Relaxed structures: Fm-3m Al(100) on Fm-3m TiN(100)

10 cells of Al(100) on 9 of TiN(100), with [021] along [011]; the film is strained by +0.9% and +0.9% in the plane and −0.9% along its normal. The learned potential PET-MAD placed the film on the substrate, for up to three pairs of terminations. DFT then relaxed up to 6 Å on each side of the interface, with the rest of the substrate held and the rest of the film rigid, and the same atoms of each slab alone.

The interface (Al60N54Ti54), relaxed in r2SCAN+rVV10:
168
Lattice="8.9787 0 0 0 8.9787 0 0 0 38.4" pbc="T T F"
N 0.001 0 7.616
N 2.994 0 7.616
N 5.987 0 7.616
N 0.001 2.993 7.616
N 2.994 2.993 7.616
N 5.987 2.993 7.616
N 0.001 5.985 7.616
N 2.994 5.985 7.616
N 5.987 5.985 7.616
Ti 1.496 1.494 7.799
Ti 4.489 1.494 7.799
Ti 7.482 1.494 7.799
Ti 1.496 4.487 7.799
Ti 4.489 4.487 7.799
Ti 7.482 4.487 7.799
Ti 1.496 7.48 7.799
Ti 4.489 7.48 7.799
Ti 7.482 7.48 7.799
N 1.496 1.495 9.78
N 4.489 1.495 9.78
N 7.482 1.495 9.78
Ti 2.991 2.991 9.8
Ti 5.984 2.991 9.8
Ti 8.976 2.991 9.8
N 1.496 4.488 9.78
N 4.489 4.488 9.78
N 7.482 4.488 9.78
Ti 2.991 5.984 9.8
Ti 5.984 5.984 9.8
Ti 8.976 5.984 9.8
N 1.496 7.481 9.78
N 4.489 7.481 9.78
N 7.482 7.481 9.78
Ti 2.991 8.977 9.8
Ti 5.984 8.977 9.8
Ti 8.976 8.977 9.8
Ti 1.494 1.496 11.88
Ti 4.487 1.496 11.88
Ti 7.48 1.496 11.88
N -0.001 2.992 11.909
N 2.992 2.992 11.909
N 5.985 2.992 11.909
Ti 1.494 4.489 11.88
Ti 4.487 4.489 11.88
Ti 7.48 4.489 11.88
N -0.001 5.984 11.909
N 2.992 5.984 11.909
N 5.985 5.984 11.909
Ti 1.494 7.482 11.88
Ti 4.487 7.482 11.88
Ti 7.48 7.482 11.88
N -0.001 8.977 11.909
N 2.992 8.977 11.909
N 5.985 8.977 11.909
N 1.498 1.496 13.977
N 4.484 1.496 13.977
N 7.481 1.496 13.969
Ti 0 2.995 14
Ti 2.993 2.999 13.998
Ti 5.982 2.994 14
N 1.496 4.49 13.999
N 4.486 4.49 13.999
N 7.48 4.492 13.977
Ti 0.005 5.984 13.998
Ti 2.991 5.985 14.015
Ti 5.978 5.987 13.998
N 1.496 7.481 13.999
N 4.486 7.481 13.999
N 7.481 7.479 13.977
Ti 0 8.977 14
Ti 2.99 8.972 13.999
Ti 5.983 8.976 14
N 5.985 0.004 16.123
N 8.972 0.002 16.123
Ti 1.505 1.494 16.081
Ti 4.476 1.5 16.082
Ti 7.48 1.496 16.069
N 2.993 2.996 16.14
N 5.988 2.991 16.124
N 8.974 2.989 16.124
Ti 1.499 4.481 16.136
Ti 4.495 4.494 16.135
Ti 7.483 4.5 16.082
N 0 5.983 16.141
N 2.99 5.986 16.146
N 5.981 5.989 16.139
Ti 1.485 7.478 16.136
Ti 4.482 7.49 16.136
Ti 7.476 7.471 16.081
N 2.987 8.976 16.14
Ti 6.002 0.041 18.183
Ti 8.936 0.018 18.183
Ti 2.975 0.082 18.205
N 1.479 1.5 18.16
N 4.502 1.493 18.161
N 7.479 1.497 18.15
Ti 3.006 2.914 18.206
Ti 6.023 2.975 18.184
Ti 8.958 2.954 18.184
N 7.476 4.475 18.16
Ti 2.988 5.985 18.192
Ti 6.064 6.002 18.204
Ti 8.895 5.971 18.207
N 7.483 7.499 18.161
N 1.494 4.475 18.263
N 4.502 4.491 18.261
N 1.479 7.483 18.262
N 4.487 7.498 18.259
Al 1.655 4.453 20.284
Al 4.52 4.66 20.279
Al 1.458 7.33 20.28
Al 4.325 7.514 20.275
Al 2.972 1.522 20.869
Al 7.453 6.002 20.869
Al 0.258 0.673 20.968
Al 5.694 2.344 20.973
Al 8.298 3.285 20.965
Al 6.627 8.721 20.976
Al 2.973 6.005 22.53
Al 3.846 3.384 22.737
Al 0.351 5.129 22.732
Al 5.594 6.877 22.742
Al 2.099 8.628 22.738
Al 4.713 0.566 22.77
Al 1.229 2.465 22.768
Al 6.513 4.259 22.769
Al 8.413 7.744 22.768
Al 7.466 1.516 22.869
Al 5.627 2.398 24.749
Al 1.22 6.909 24.75
Al 6.579 8.66 24.749
Al 0.318 0.631 24.75
Al 2.971 1.516 24.76
Al 8.347 3.351 24.751
Al 2.067 4.252 24.75
Al 4.726 5.098 24.752
Al 7.463 6.005 24.76
Al 3.877 7.757 24.751
Al 4.769 0.617 26.73
Al 7.462 1.515 26.73
Al 1.177 2.413 26.73
Al 3.871 3.311 26.73
Al 6.564 4.209 26.73
Al 0.279 5.107 26.73
Al 2.973 6.005 26.73
Al 5.667 6.902 26.73
Al 8.36 7.8 26.73
Al 2.075 8.698 26.73
Al 0.277 0.616 28.728
Al 2.97 1.514 28.728
Al 5.664 2.412 28.728
Al 8.357 3.31 28.728
Al 2.072 4.208 28.728
Al 4.766 5.106 28.728
Al 7.46 6.003 28.728
Al 1.175 6.901 28.728
Al 3.868 7.799 28.728
Al 6.562 8.697 28.728
Al 4.766 0.615 30.743
Al 7.46 1.513 30.743
Al 1.175 2.411 30.743
Al 3.868 3.309 30.743
Al 6.562 4.207 30.743
Al 0.277 5.105 30.743
Al 2.97 6.003 30.743
Al 5.664 6.9 30.743
Al 8.358 7.798 30.743
Al 2.072 8.696 30.743

The strained slab of Fm-3m Al(100) alone (Al60), relaxed in r2SCAN+rVV10:
60
Lattice="8.9787 0 0 0 8.9787 0 0 0 23.04" pbc="T T F"
Al 0.279 0.622 6.59
Al 2.972 1.52 6.59
Al 5.666 2.418 6.59
Al 8.359 3.316 6.59
Al 2.074 4.214 6.59
Al 4.768 5.112 6.59
Al 7.461 6.01 6.59
Al 1.176 6.907 6.59
Al 3.87 7.805 6.59
Al 6.564 8.703 6.59
Al 4.768 0.623 8.553
Al 7.462 1.52 8.553
Al 1.177 2.418 8.553
Al 3.87 3.316 8.553
Al 6.564 4.214 8.553
Al 0.279 5.112 8.553
Al 2.972 6.01 8.553
Al 5.666 6.908 8.553
Al 8.36 7.806 8.553
Al 2.075 8.704 8.553
Al 0.279 0.623 10.56
Al 2.973 1.521 10.56
Al 5.666 2.419 10.56
Al 8.36 3.316 10.56
Al 2.075 4.214 10.56
Al 4.768 5.112 10.56
Al 7.462 6.01 10.56
Al 1.177 6.908 10.56
Al 3.87 7.806 10.56
Al 6.564 8.704 10.56
Al 4.769 0.623 12.523
Al 7.462 1.521 12.523
Al 1.177 2.419 12.523
Al 3.871 3.317 12.523
Al 6.564 4.215 12.523
Al 0.279 5.112 12.523
Al 2.973 6.01 12.523
Al 5.666 6.908 12.523
Al 8.36 7.806 12.523
Al 2.075 8.704 12.523
Al 0.277 0.622 14.521
Al 2.97 1.52 14.521
Al 5.664 2.417 14.521
Al 8.357 3.315 14.521
Al 2.072 4.213 14.521
Al 4.766 5.111 14.521
Al 7.46 6.009 14.521
Al 1.174 6.907 14.521
Al 3.868 7.805 14.521
Al 6.562 8.703 14.521
Al 4.766 0.621 16.536
Al 7.46 1.519 16.536
Al 1.175 2.417 16.536
Al 3.868 3.314 16.536
Al 6.562 4.212 16.536
Al 0.277 5.11 16.536
Al 2.97 6.008 16.536
Al 5.664 6.906 16.536
Al 8.357 7.804 16.536
Al 2.072 8.702 16.536
